Relaxed point defects in MgSb2S4 (Pnma)

Each is one defect in a periodic cell, named by the atoms that it adds and removes. Nearby atoms may have rearranged, and its site needn't be the most stable one. Unless it was free, the lattice is the bulk crystal's, which may come from another functional.

One interstitial Sb atom (Mg12S48Sb25, charge +5), loosely relaxed in r2SCAN+rVV10:
85
Lattice="0 -11.4634 0 -11.4954 0 0 0 0 -14.4534" pbc="T T T"
S -3.286 -2.878 -14.352
S -3.048 -10.53 -14.279
S -3.051 -6.683 -14.277
Sb -9.249 -2.85 -14.112
Sb -9.92 -10.395 -13.574
Sb -9.944 -6.789 -13.569
S -0.392 -8.592 -13.087
S -0.63 -4.731 -12.934
S -0.636 -1.012 -12.922
Sb -5.293 -8.613 -12.782
Sb -5.373 -4.823 -12.795
Sb -5.372 -0.946 -12.801
Mg -2.508 -2.871 -11.965
Mg -2.194 -10.605 -11.885
S -6.744 -10.491 -11.939
S -6.74 -6.734 -11.932
Mg -2.184 -6.608 -11.884
S -6.809 -2.879 -11.94
Sb -10.764 -2.88 -11.671
S -3.54 -8.606 -11.088
S -3.738 -4.801 -11.015
S -3.745 -0.951 -11.014
S -9.275 -8.609 -10.627
S -9.392 -4.668 -10.516
S -9.401 -1.088 -10.514
S -0.934 -2.893 -9.884
S -0.851 -10.517 -9.708
S -0.846 -6.731 -9.696
Mg -7.706 -10.397 -9.625
Mg -7.708 -6.811 -9.624
Mg -7.703 -2.87 -9.535
Sb -10.914 -8.631 -8.838
S -6.211 -8.602 -8.65
Sb -11.002 -4.97 -8.584
S -6.29 -4.803 -8.613
S -6.293 -0.941 -8.614
Sb -11.017 -0.824 -8.591
Sb -3.964 -10.479 -8.09
Sb -3.982 -6.685 -8.094
Sb -4.239 -2.852 -8.06
S -9.095 -10.689 -7.561
S -9.09 -6.542 -7.56
S -8.945 -2.876 -7.312
S -2.513 -8.582 -7.113
S -2.627 -4.749 -7.124
S -2.63 -0.964 -7.113
Sb -7.486 -4.754 -6.406
Sb -7.498 -0.994 -6.412
Sb -7.036 -8.61 -6.332
S -5.241 -10.424 -5.881
S -5.253 -6.771 -5.882
S -5.328 -2.871 -5.827
Sb -0.471 -10.471 -5.533
Sb -0.478 -6.674 -5.523
Sb -0.482 -2.846 -5.521
Mg -3.588 -8.592 -4.807
Mg -3.617 -4.722 -4.796
Mg -3.611 -0.982 -4.789
S -10.557 -8.574 -4.688
S -10.569 -4.758 -4.684
S -10.566 -0.936 -4.697
S -2.2 -10.511 -3.851
S -2.21 -6.655 -3.848
S -2.189 -2.855 -3.812
S -7.921 -10.43 -3.403
S -7.915 -6.732 -3.403
S -7.894 -2.857 -3.408
S -4.756 -4.805 -2.561
S -4.762 -0.891 -2.566
S -4.731 -8.584 -2.537
Mg -9.334 -4.81 -2.51
Mg -9.338 -0.91 -2.519
Mg -9.422 -8.583 -2.405
Sb -6.178 -10.468 -1.739
Sb -6.176 -6.69 -1.736
Sb -6.138 -2.844 -1.743
S -10.995 -10.552 -1.354
S -11 -6.639 -1.357
S -10.855 -2.856 -1.434
Sb -1.563 -8.614 -0.907
Sb -1.754 -4.764 -0.829
Sb -1.736 -1 -0.812
S -8.099 -4.859 -0.225
S -8.096 -0.837 -0.227
S -8.4 -8.588 -0.05

One interstitial Sb atom (Mg12S48Sb25, charge +3), loosely relaxed in r2SCAN+rVV10:
85
Lattice="0 -11.4634 0 -11.4954 0 0 0 0 -14.4534" pbc="T T T"
S -3.291 -2.875 -14.374
S -3.146 -10.502 -14.333
S -3.15 -6.708 -14.346
Sb -9.508 -2.85 -14.223
Sb -9.903 -10.449 -13.651
Sb -9.916 -6.73 -13.644
S -0.426 -8.589 -13.107
S -0.627 -4.752 -13.012
S -0.616 -0.987 -13.016
Sb -5.29 -8.616 -12.779
Sb -5.359 -4.801 -12.763
Sb -5.357 -0.971 -12.771
Mg -2.141 -10.579 -12.002
Mg -2.136 -6.641 -12
Mg -2.381 -2.877 -12.026
S -6.72 -10.512 -11.898
S -6.721 -6.718 -11.891
S -6.784 -2.882 -11.871
Sb -10.639 -2.884 -11.549
S -3.521 -8.611 -11.113
S -3.65 -0.962 -11.052
S -3.647 -4.8 -11.049
S -9.26 -8.619 -10.584
S -9.328 -4.772 -10.354
S -9.337 -0.999 -10.333
S -0.863 -10.535 -9.749
S -0.848 -6.729 -9.73
Mg -7.725 -10.426 -9.572
Mg -7.728 -6.794 -9.575
S -0.918 -2.891 -9.63
Mg -7.685 -2.873 -9.467
Sb -10.939 -8.647 -8.847
S -6.219 -8.602 -8.609
S -6.249 -4.8 -8.584
Sb -11.101 -0.861 -8.564
S -6.248 -0.946 -8.585
Sb -11.041 -4.984 -8.543
Sb -4.027 -10.472 -8.078
Sb -4.033 -6.68 -8.057
Sb -4.157 -2.852 -8.062
S -8.932 -10.552 -7.359
S -8.958 -6.671 -7.381
S -8.909 -2.884 -7.266
S -2.537 -8.587 -7.119
S -2.576 -4.755 -7.127
S -2.59 -0.941 -7.128
Sb -7.315 -8.649 -6.365
Sb -7.416 -4.805 -6.358
Sb -7.41 -0.992 -6.355
S -5.24 -10.464 -5.874
S -5.236 -6.72 -5.862
S -5.262 -2.866 -5.838
Sb -0.516 -10.459 -5.553
Sb -0.531 -2.845 -5.55
Sb -0.519 -6.692 -5.547
Mg -3.654 -8.592 -4.834
Mg -3.667 -4.783 -4.829
S -10.604 -0.923 -4.754
Mg -3.662 -0.949 -4.823
S -10.6 -8.577 -4.677
S -10.608 -4.775 -4.748
S -2.225 -10.504 -3.858
S -2.225 -6.677 -3.855
S -2.243 -2.862 -3.862
S -7.924 -2.851 -3.457
S -7.953 -10.427 -3.44
S -7.942 -6.735 -3.425
S -4.785 -8.578 -2.585
Mg -9.371 -4.817 -2.578
S -4.817 -4.788 -2.583
Mg -9.376 -0.895 -2.582
S -4.819 -0.903 -2.586
Mg -9.438 -8.583 -2.419
Sb -6.219 -10.464 -1.748
Sb -6.211 -6.685 -1.732
S -10.968 -2.858 -1.671
Sb -6.212 -2.842 -1.746
S -11.011 -10.539 -1.408
S -11.016 -6.647 -1.406
Sb -1.629 -8.606 -0.9
Sb -1.777 -4.782 -0.842
Sb -1.768 -0.972 -0.837
S -8.175 -4.826 -0.317
S -8.171 -0.871 -0.312
S -8.391 -8.586 -0.083

One interstitial Sb atom (Mg12S48Sb25, charge +4, atomic moments summing to 0.7 μB), loosely relaxed in r2SCAN+rVV10:
85
Lattice="0 -11.4634 0 -11.4954 0 0 0 0 -14.4534" pbc="T T T"
S -3.102 -10.508 -14.299
S -3.109 -6.706 -14.327
S -3.274 -2.882 -14.33
Sb -9.391 -2.85 -14.18
Sb -9.896 -10.43 -13.621
Sb -9.934 -6.764 -13.604
S -0.401 -8.587 -13.102
S -0.611 -4.767 -12.971
S -0.609 -0.979 -12.954
Sb -5.285 -8.618 -12.774
Sb -5.358 -4.814 -12.768
Sb -5.347 -0.966 -12.771
Mg -2.144 -6.638 -11.96
Mg -2.437 -2.887 -11.954
Mg -2.151 -10.594 -11.935
S -6.719 -10.506 -11.913
S -6.725 -6.729 -11.907
S -6.777 -2.884 -11.894
Sb -10.694 -2.876 -11.59
S -3.516 -8.611 -11.097
S -3.678 -4.822 -11.025
S -3.677 -0.954 -11.017
S -9.269 -8.605 -10.605
S -9.344 -4.725 -10.417
S -9.343 -1.038 -10.418
S -0.902 -2.902 -9.751
S -0.831 -10.524 -9.71
S -0.845 -6.722 -9.716
Mg -7.73 -10.411 -9.606
Mg -7.731 -6.79 -9.601
Mg -7.681 -2.872 -9.495
Sb -10.928 -8.623 -8.839
S -6.219 -8.6 -8.647
Sb -11.021 -4.973 -8.559
S -6.265 -4.799 -8.585
S -6.27 -0.937 -8.592
Sb -10.989 -0.806 -8.541
Sb -3.995 -10.478 -8.084
Sb -4.011 -6.683 -8.093
Sb -4.202 -2.844 -8.055
S -9.038 -10.631 -7.469
S -9.009 -6.605 -7.447
S -8.928 -2.877 -7.289
S -2.526 -8.579 -7.123
S -2.618 -4.757 -7.121
S -2.611 -0.948 -7.119
Sb -7.137 -8.591 -6.355
Sb -7.469 -4.775 -6.376
Sb -7.461 -0.984 -6.38
S -5.25 -10.429 -5.882
S -5.262 -6.766 -5.882
S -5.289 -2.857 -5.823
Sb -0.497 -10.459 -5.541
Sb -0.497 -6.68 -5.54
Sb -0.504 -2.842 -5.535
Mg -3.614 -8.593 -4.825
Mg -3.636 -4.73 -4.803
Mg -3.639 -0.971 -4.808
S -10.584 -8.572 -4.679
S -10.588 -4.764 -4.714
S -10.585 -0.925 -4.727
S -2.219 -10.508 -3.858
S -2.224 -6.659 -3.861
S -2.206 -2.85 -3.829
S -7.929 -10.43 -3.428
S -7.927 -6.738 -3.423
S -7.91 -2.85 -3.427
S -4.757 -8.579 -2.566
S -4.784 -4.795 -2.569
Mg -9.357 -0.891 -2.55
S -4.783 -0.898 -2.572
Mg -9.351 -4.821 -2.543
Mg -9.427 -8.589 -2.414
Sb -6.194 -10.466 -1.746
Sb -6.194 -6.687 -1.739
Sb -6.17 -2.844 -1.745
S -10.912 -2.855 -1.572
S -10.993 -10.555 -1.385
S -10.998 -6.642 -1.386
Sb -1.607 -8.611 -0.901
Sb -1.751 -4.779 -0.812
Sb -1.748 -0.987 -0.791
S -8.129 -4.831 -0.271
S -8.123 -0.862 -0.267
S -8.386 -8.587 -0.074

One interstitial Sb atom (Mg12S48Sb25, charge +2, atomic moments summing to 0.6 μB), loosely relaxed in r2SCAN+rVV10:
85
Lattice="0 -11.4634 0 -11.4954 0 0 0 0 -14.4534" pbc="T T T"
S -3.162 -10.533 -14.355
S -3.165 -6.683 -14.369
S -3.286 -2.875 -14.373
Sb -9.053 -2.855 -14.181
Sb -9.87 -10.443 -13.633
Sb -9.891 -6.734 -13.627
S -0.504 -8.596 -13.088
S -0.67 -4.756 -12.968
S -0.66 -0.979 -12.964
Sb -5.309 -8.618 -12.777
Sb -5.354 -4.83 -12.794
Sb -5.35 -0.944 -12.805
Mg -2.15 -10.546 -12.017
Mg -2.139 -6.668 -12.017
Mg -2.405 -2.877 -12.01
S -6.72 -10.5 -11.878
S -6.72 -6.728 -11.87
S -6.756 -2.88 -11.91
Sb -10.63 -2.871 -11.768
S -3.544 -8.605 -11.112
S -3.673 -4.812 -11.054
S -3.674 -0.947 -11.057
S -9.28 -8.616 -10.564
S -9.335 -4.763 -10.423
S -9.352 -1.001 -10.404
S -0.895 -10.528 -9.765
S -0.87 -6.723 -9.754
Mg -7.757 -10.436 -9.562
Mg -7.76 -6.776 -9.565
S -0.992 -2.895 -9.644
Mg -7.737 -2.87 -9.502
Sb -10.976 -8.639 -8.846
Sb -11.146 -0.925 -8.661
S -6.245 -8.6 -8.596
Sb -11.081 -4.905 -8.647
S -6.278 -4.788 -8.595
S -6.277 -0.953 -8.598
Sb -4.058 -10.468 -8.087
Sb -4.065 -6.672 -8.073
Sb -4.14 -2.849 -8.057
S -8.926 -10.535 -7.325
S -8.954 -6.685 -7.348
S -8.932 -2.885 -7.277
S -2.552 -8.581 -7.156
S -2.58 -4.758 -7.136
S -2.59 -0.935 -7.141
Sb -7.432 -4.815 -6.365
Sb -7.421 -0.985 -6.362
Sb -7.358 -8.642 -6.347
S -5.241 -10.481 -5.878
S -5.231 -6.696 -5.866
S -5.25 -2.861 -5.835
Sb -0.493 -10.474 -5.555
Sb -0.492 -6.68 -5.558
Sb -0.508 -2.848 -5.522
Mg -3.633 -8.591 -4.88
Mg -3.667 -4.777 -4.838
Mg -3.665 -0.953 -4.833
S -10.592 -8.58 -4.674
S -10.592 -4.77 -4.701
S -10.593 -0.929 -4.7
S -2.219 -10.511 -3.883
S -2.214 -6.67 -3.886
S -2.237 -2.858 -3.854
S -7.951 -10.43 -3.448
S -7.945 -6.742 -3.436
S -7.953 -2.86 -3.394
S -4.746 -8.581 -2.671
S -4.834 -4.777 -2.589
S -4.843 -0.923 -2.594
Mg -9.391 -4.841 -2.493
Mg -9.387 -0.884 -2.497
Mg -9.437 -8.59 -2.415
Sb -6.197 -10.44 -1.763
Sb -6.189 -6.721 -1.755
Sb -6.213 -2.848 -1.718
S -11.024 -10.53 -1.383
S -11.031 -6.663 -1.384
S -10.842 -2.855 -1.431
Sb -1.664 -8.62 -0.875
Sb -1.723 -4.773 -0.814
Sb -1.702 -1.001 -0.807
S -8.135 -5.13 -0.269
S -8.118 -0.575 -0.276
S -8.412 -8.583 -0.062

S in place of one Mg atom (Mg11S49Sb24, charge +2), loosely relaxed in r2SCAN+rVV10:
84
Lattice="0 -11.4634 0 -11.4954 0 0 0 0 -14.4534" pbc="T T T"
S -3.217 -10.526 -14.39
S -3.202 -6.701 -14.382
S -3.201 -2.895 -14.378
Sb -9.806 -10.503 -13.697
Sb -9.83 -6.68 -13.679
Sb -9.828 -2.861 -13.683
S -0.531 -8.613 -13.083
S -0.514 -4.781 -13.092
S -0.528 -0.955 -13.079
Sb -5.29 -8.658 -12.779
Sb -5.288 -0.948 -12.783
Sb -5.297 -4.805 -12.745
Mg -2.1 -10.521 -12.123
Mg -2.102 -6.714 -12.1
Mg -2.09 -2.869 -12.096
S -6.681 -6.739 -11.858
S -6.671 -2.861 -11.858
S -6.6 -10.534 -11.811
S -3.514 -8.615 -11.113
S -3.515 -4.795 -11.1
S -3.513 -0.978 -11.115
S -9.191 -4.782 -10.534
S -9.398 -8.852 -10.289
S -9.39 -0.755 -10.317
S -0.732 -6.73 -9.883
S -0.774 -2.903 -9.841
S -1.056 -10.548 -9.745
Mg -7.694 -6.658 -9.559
Mg -7.708 -2.895 -9.565
S -8.425 -10.527 -9.441
Sb -10.896 -4.822 -8.848
Sb -11.419 -8.657 -8.597
S -6.181 -8.558 -8.615
Sb -11.375 -0.981 -8.616
S -6.181 -1.008 -8.613
S -6.211 -4.778 -8.532
Sb -4.086 -10.499 -8.229
Sb -4.097 -6.649 -8.143
Sb -4.098 -2.856 -8.126
S -8.992 -10.548 -7.443
S -8.851 -6.704 -7.31
S -8.863 -2.876 -7.311
S -2.552 -8.577 -7.213
S -2.558 -0.949 -7.192
S -2.589 -4.773 -7.095
Sb -7.133 -8.492 -6.34
Sb -7.489 -4.793 -6.34
Sb -7.158 -1.087 -6.344
S -5.147 -10.502 -5.931
S -5.188 -6.76 -5.857
S -5.19 -2.802 -5.845
Sb -0.466 -6.667 -5.573
Sb -0.468 -2.855 -5.577
Sb -0.505 -10.488 -5.517
Mg -3.604 -8.61 -4.828
Mg -3.58 -4.768 -4.779
Mg -3.611 -0.946 -4.828
S -10.557 -8.606 -4.723
S -10.56 -4.764 -4.709
S -10.551 -0.919 -4.737
S -2.181 -6.701 -3.888
S -2.175 -2.842 -3.883
S -2.216 -10.509 -3.845
S -7.963 -10.505 -3.4
S -7.975 -6.691 -3.413
S -7.973 -2.855 -3.409
S -4.862 -8.584 -2.621
S -4.863 -4.768 -2.622
S -4.861 -0.946 -2.616
Mg -9.412 -8.609 -2.432
Mg -9.416 -4.778 -2.425
Mg -9.413 -0.947 -2.434
Sb -6.244 -10.494 -1.703
Sb -6.244 -6.68 -1.716
Sb -6.238 -2.849 -1.715
S -10.976 -10.513 -1.427
S -10.977 -6.7 -1.42
S -10.975 -2.863 -1.425
Sb -1.689 -8.617 -0.837
Sb -1.698 -4.802 -0.84
Sb -1.694 -0.98 -0.829
S -8.294 -8.592 -0.14
S -8.318 -4.771 -0.126
S -8.293 -0.949 -0.141

S in place of one Mg atom (Mg11S49Sb24, charge -2), loosely relaxed in r2SCAN+rVV10:
84
Lattice="0 -11.4634 0 -11.4954 0 0 0 0 -14.4534" pbc="T T T"
S -3.118 -10.565 -14.365
S -3.108 -6.751 -14.387
S -3.085 -2.932 -14.332
Sb -9.848 -10.554 -13.614
Sb -9.744 -6.686 -13.643
Sb -9.808 -2.849 -13.604
S -0.458 -8.651 -13.092
S -0.47 -4.84 -13.068
S -0.429 -0.997 -13.103
Sb -5.243 -8.688 -12.792
Sb -5.236 -4.881 -12.789
Sb -5.135 -0.985 -12.825
Mg -2.06 -10.491 -12.055
Mg -2.048 -6.716 -12.074
Mg -2 -2.958 -11.979
S -6.516 -2.938 -11.899
S -6.39 -10.603 -11.778
S -6.64 -6.769 -11.824
S -3.479 -8.59 -11.14
S -3.504 -4.836 -11.117
S -9.138 -1.47 -11.06
S -3.405 -1.014 -11.133
S -9.182 -10.267 -10.66
S -9.621 -8.205 -10.479
S -9.267 -4.886 -10.543
S -0.798 -2.743 -9.751
S -1.05 -10.449 -9.749
S -1.092 -6.542 -9.719
Mg -7.742 -2.981 -9.648
Mg -7.765 -6.682 -9.499
Sb -10.533 -0.585 -9.286
Sb -11.027 -4.651 -8.881
Sb -11.397 -8.471 -8.745
S -6.265 -4.774 -8.558
S -6.178 -1.009 -8.564
S -6.19 -8.5 -8.512
Sb -4.229 -10.552 -8.095
Sb -4.136 -6.699 -7.989
Sb -4.069 -2.811 -7.974
S -8.926 -2.827 -7.389
S -8.888 -10.438 -7.164
S -8.914 -6.688 -7.238
S -2.621 -8.594 -7.108
S -2.588 -0.913 -7.106
S -2.474 -4.733 -6.995
Sb -7.445 -4.73 -6.361
Sb -7.439 -0.885 -6.41
Sb -7.413 -8.584 -6.317
S -5.245 -10.505 -5.818
S -5.204 -2.892 -5.767
S -5.2 -6.617 -5.747
Sb -0.567 -2.838 -5.584
Sb -0.442 -10.482 -5.537
Sb -0.545 -6.629 -5.542
Mg -3.682 -8.583 -4.799
Mg -3.67 -4.753 -4.779
Mg -3.69 -0.94 -4.824
S -10.642 -4.733 -4.66
S -10.632 -8.558 -4.602
S -10.626 -0.948 -4.626
S -2.226 -10.495 -3.882
S -2.227 -6.681 -3.816
S -2.23 -2.829 -3.829
S -7.943 -10.533 -3.321
S -7.96 -6.706 -3.328
S -7.959 -2.891 -3.334
S -4.858 -8.615 -2.542
S -4.861 -4.782 -2.511
S -4.85 -0.968 -2.546
Mg -9.395 -8.636 -2.383
Mg -9.413 -4.799 -2.407
Mg -9.41 -0.982 -2.4
Sb -6.222 -10.517 -1.63
Sb -6.255 -6.693 -1.614
Sb -6.25 -2.865 -1.623
S -10.969 -10.545 -1.454
S -10.932 -6.727 -1.386
S -10.966 -2.895 -1.419
Sb -1.607 -8.667 -0.868
Sb -1.595 -1.037 -0.875
Sb -1.623 -4.837 -0.834
S -8.263 -8.626 -0.09
S -8.248 -4.813 -0.138
S -8.282 -1.003 -0.119

S in place of one Mg atom (Mg11S49Sb24, charge -4), relaxed in r2SCAN+rVV10:
84
Lattice="0 -11.4634 0 -11.4954 0 0 0 0 -14.4534" pbc="T T T"
S -3.1 -2.819 -14.446
Sb -9.914 -10.496 -13.532
Sb -9.595 -6.681 -13.481
Sb -9.677 -2.831 -13.502
S -0.456 -8.583 -13.121
S -0.437 -0.982 -13.137
Sb -5.169 -9.057 -13.042
S -0.544 -4.775 -13.004
Sb -5.155 -0.583 -13.022
Sb -5.549 -4.8 -12.727
Mg -2.031 -10.503 -12.184
Mg -2.201 -6.648 -12.095
Mg -2.203 -2.936 -12.089
S -6.831 -6.696 -11.891
S -6.796 -2.885 -11.888
S -6.911 -10.544 -11.842
S -3.565 -8.696 -11.257
S -3.658 -4.797 -11.162
S -3.538 -0.871 -11.242
S -9.466 -8.39 -10.746
S -9.464 -1.186 -10.748
S -9.463 -4.789 -10.562
S -7.193 -10.49 -9.887
S -0.946 -10.528 -9.897
S -1.108 -6.699 -9.765
S -1.114 -2.896 -9.764
Mg -7.906 -6.629 -9.661
Mg -7.908 -2.944 -9.673
Sb -11.059 -8.606 -9.024
Sb -11.063 -0.996 -9.027
Sb -11.179 -4.803 -8.894
Sb -4.869 -10.524 -8.612
S -6.396 -4.783 -8.621
S -6.073 -8.171 -8.368
S -6.088 -1.391 -8.383
Sb -3.963 -6.664 -7.813
Sb -3.96 -2.881 -7.831
S -9.009 -6.744 -7.334
S -9.003 -2.833 -7.34
S -8.746 -10.514 -7.238
S -2.554 -8.553 -7.067
S -2.584 -0.963 -7.116
S -2.256 -4.758 -6.775
Sb -7.557 -4.78 -6.474
Sb -7.411 -8.606 -6.252
Sb -7.398 -0.96 -6.251
S -5.38 -10.52 -6.042
Sb -0.557 -6.659 -5.58
S -5.139 -6.567 -5.625
S -5.145 -2.979 -5.643
Sb -0.54 -2.855 -5.572
Sb -0.438 -10.494 -5.539
Mg -3.638 -8.549 -4.856
Mg -3.647 -0.978 -4.891
S -10.613 -8.618 -4.586
S -10.625 -4.755 -4.645
Mg -3.602 -4.768 -4.635
S -10.615 -0.902 -4.563
S -2.269 -10.503 -3.929
S -2.164 -6.717 -3.765
S -2.174 -2.806 -3.78
S -7.945 -10.496 -3.346
S -7.938 -6.685 -3.293
S -7.937 -2.849 -3.291
S -4.852 -8.584 -2.616
S -4.846 -0.941 -2.637
Mg -9.396 -8.578 -2.358
Mg -9.414 -4.775 -2.406
S -4.864 -4.761 -2.417
Mg -9.387 -0.961 -2.353
Sb -6.166 -10.498 -1.724
Sb -6.241 -6.683 -1.567
Sb -6.227 -2.823 -1.58
S -10.874 -10.502 -1.385
S -10.858 -6.648 -1.3
S -10.858 -2.9 -1.327
Sb -1.504 -1.043 -0.961
Sb -1.491 -8.549 -0.95
Sb -1.556 -4.803 -0.799
S -8.209 -4.765 -0.168
S -2.939 -10.526 -0.121
S -8.291 -8.613 -0.054
S -3.091 -6.747 -0.003
S -8.304 -0.915 -0.046

S in place of one Mg atom (Mg11S49Sb24, charge +1, atomic moments summing to 0.7 μB), loosely relaxed in r2SCAN+rVV10:
84
Lattice="0 -11.4634 0 -11.4954 0 0 0 0 -14.4534" pbc="T T T"
S -3.189 -10.526 -14.397
S -3.164 -6.697 -14.386
S -3.163 -2.895 -14.387
Sb -9.815 -10.5 -13.696
Sb -9.813 -6.679 -13.655
Sb -9.812 -2.857 -13.654
S -0.509 -8.617 -13.099
S -0.494 -4.781 -13.09
S -0.508 -0.949 -13.098
Sb -5.201 -8.632 -12.841
Sb -5.284 -4.801 -12.751
Sb -5.202 -0.971 -12.838
Mg -2.069 -10.521 -12.117
Mg -2.075 -6.704 -12.087
Mg -2.069 -2.873 -12.086
S -6.522 -10.53 -11.952
S -6.638 -6.749 -11.872
S -6.636 -2.846 -11.871
S -3.482 -8.61 -11.132
S -3.499 -4.793 -11.113
S -3.481 -0.977 -11.132
S -9.182 -4.782 -10.548
S -9.408 -0.747 -10.454
S -9.417 -8.857 -10.443
S -0.698 -6.744 -9.871
S -8.408 -10.532 -9.771
S -0.735 -2.882 -9.845
S -1.04 -10.542 -9.736
Mg -7.685 -6.662 -9.576
Mg -7.697 -2.889 -9.576
Sb -10.871 -4.818 -8.834
Sb -11.294 -8.677 -8.654
Sb -11.289 -0.962 -8.658
S -6.225 -8.572 -8.59
S -6.223 -4.777 -8.567
S -6.229 -0.994 -8.586
Sb -4.158 -10.499 -8.163
Sb -4.093 -6.671 -8.075
Sb -4.098 -2.86 -8.066
S -8.911 -6.714 -7.363
S -8.914 -2.868 -7.355
S -2.573 -8.596 -7.169
S -2.575 -0.937 -7.159
S -8.968 -10.529 -7.061
S -2.516 -4.769 -7.129
Sb -7.344 -8.617 -6.367
Sb -7.434 -4.8 -6.371
Sb -7.351 -0.985 -6.363
S -5.224 -10.505 -5.889
S -5.191 -6.673 -5.837
S -5.195 -2.885 -5.828
Sb -0.523 -6.657 -5.552
Sb -0.491 -10.493 -5.491
Sb -0.523 -2.867 -5.549
Mg -3.663 -8.591 -4.836
Mg -3.651 -4.78 -4.844
Mg -3.666 -0.967 -4.831
S -10.617 -8.57 -4.653
S -10.598 -4.766 -4.692
S -10.626 -0.96 -4.641
S -2.257 -10.507 -3.859
S -2.225 -6.688 -3.862
S -2.228 -2.866 -3.86
S -7.955 -10.501 -3.376
S -7.967 -6.677 -3.381
S -7.968 -2.868 -3.375
S -4.861 -8.583 -2.594
S -4.849 -4.766 -2.593
S -4.859 -0.949 -2.587
Mg -9.398 -8.596 -2.423
Mg -9.408 -4.778 -2.422
Mg -9.392 -0.955 -2.421
Sb -6.236 -10.495 -1.679
Sb -6.234 -6.667 -1.691
Sb -6.233 -2.858 -1.687
S -10.968 -10.511 -1.431
S -10.966 -6.692 -1.4
S -10.965 -2.87 -1.401
Sb -1.668 -8.613 -0.861
Sb -1.658 -4.799 -0.857
Sb -1.669 -0.986 -0.858
S -8.294 -8.588 -0.132
S -8.314 -4.769 -0.108
S -8.293 -0.952 -0.132

S in place of one Mg atom (Mg11S49Sb24, charge -1, atomic moments summing to 0.7 μB), loosely relaxed in r2SCAN+rVV10:
84
Lattice="0 -11.4634 0 -11.4954 0 0 0 0 -14.4534" pbc="T T T"
S -3.153 -10.552 -14.385
S -3.14 -6.716 -14.417
S -3.119 -2.911 -14.374
Sb -9.772 -6.661 -13.663
Sb -9.795 -10.513 -13.646
Sb -9.857 -2.84 -13.61
S -0.501 -8.615 -13.097
S -0.487 -4.812 -13.087
S -0.461 -1.002 -13.116
Sb -5.264 -8.687 -12.797
Sb -5.292 -4.85 -12.79
Sb -5.21 -0.965 -12.818
Mg -2.084 -10.5 -12.106
Mg -2.08 -6.717 -12.106
Mg -2.04 -2.922 -12.031
S -6.595 -2.907 -11.893
S -6.496 -10.571 -11.782
S -6.658 -6.757 -11.836
S -3.524 -4.825 -11.154
S -3.5 -8.607 -11.142
S -3.452 -0.996 -11.15
S -9.304 -1.342 -10.907
S -9.532 -8.359 -10.452
S -9.297 -4.877 -10.548
S -0.945 -10.52 -9.877
S -8.89 -10.199 -9.884
S -1.051 -6.598 -9.774
S -0.878 -2.84 -9.737
Mg -7.784 -2.919 -9.64
Mg -7.759 -6.647 -9.517
Sb -10.818 -0.867 -9.113
Sb -11.017 -4.755 -8.858
Sb -11.404 -8.553 -8.761
S -6.265 -4.774 -8.588
S -6.175 -8.497 -8.502
S -6.202 -1.009 -8.548
Sb -4.257 -10.557 -8.163
Sb -4.122 -6.717 -8.033
Sb -4.033 -2.838 -7.995
S -8.919 -2.833 -7.364
S -8.899 -6.72 -7.26
S -2.582 -8.614 -7.184
S -2.579 -0.91 -7.157
S -8.843 -10.483 -6.979
S -2.45 -4.74 -7.034
Sb -7.438 -4.773 -6.398
Sb -7.342 -8.603 -6.266
Sb -7.355 -0.939 -6.332
S -5.221 -10.505 -5.855
S -5.161 -6.617 -5.782
S -5.164 -2.896 -5.789
Sb -0.522 -6.633 -5.562
Sb -0.538 -2.838 -5.585
Sb -0.426 -10.488 -5.533
Mg -3.632 -8.58 -4.855
Mg -3.644 -0.952 -4.858
Mg -3.631 -4.747 -4.817
S -10.623 -4.739 -4.675
S -10.619 -8.559 -4.61
S -10.622 -0.945 -4.601
S -2.218 -10.49 -3.899
S -2.209 -6.676 -3.846
S -2.207 -2.831 -3.846
S -7.927 -10.515 -3.328
S -7.955 -6.679 -3.346
S -7.954 -2.862 -3.33
S -4.843 -8.592 -2.597
S -4.844 -4.766 -2.553
S -4.83 -0.951 -2.587
Mg -9.379 -8.61 -2.406
Mg -9.403 -4.777 -2.418
Mg -9.388 -0.957 -2.392
Sb -6.187 -10.494 -1.657
Sb -6.229 -6.676 -1.657
Sb -6.209 -2.85 -1.662
S -10.941 -10.517 -1.392
S -10.944 -6.709 -1.401
S -10.96 -2.874 -1.414
Sb -1.634 -8.63 -0.863
Sb -1.633 -4.818 -0.859
Sb -1.633 -1.029 -0.878
S -8.267 -8.61 -0.11
S -8.278 -4.794 -0.134
S -8.301 -0.957 -0.081
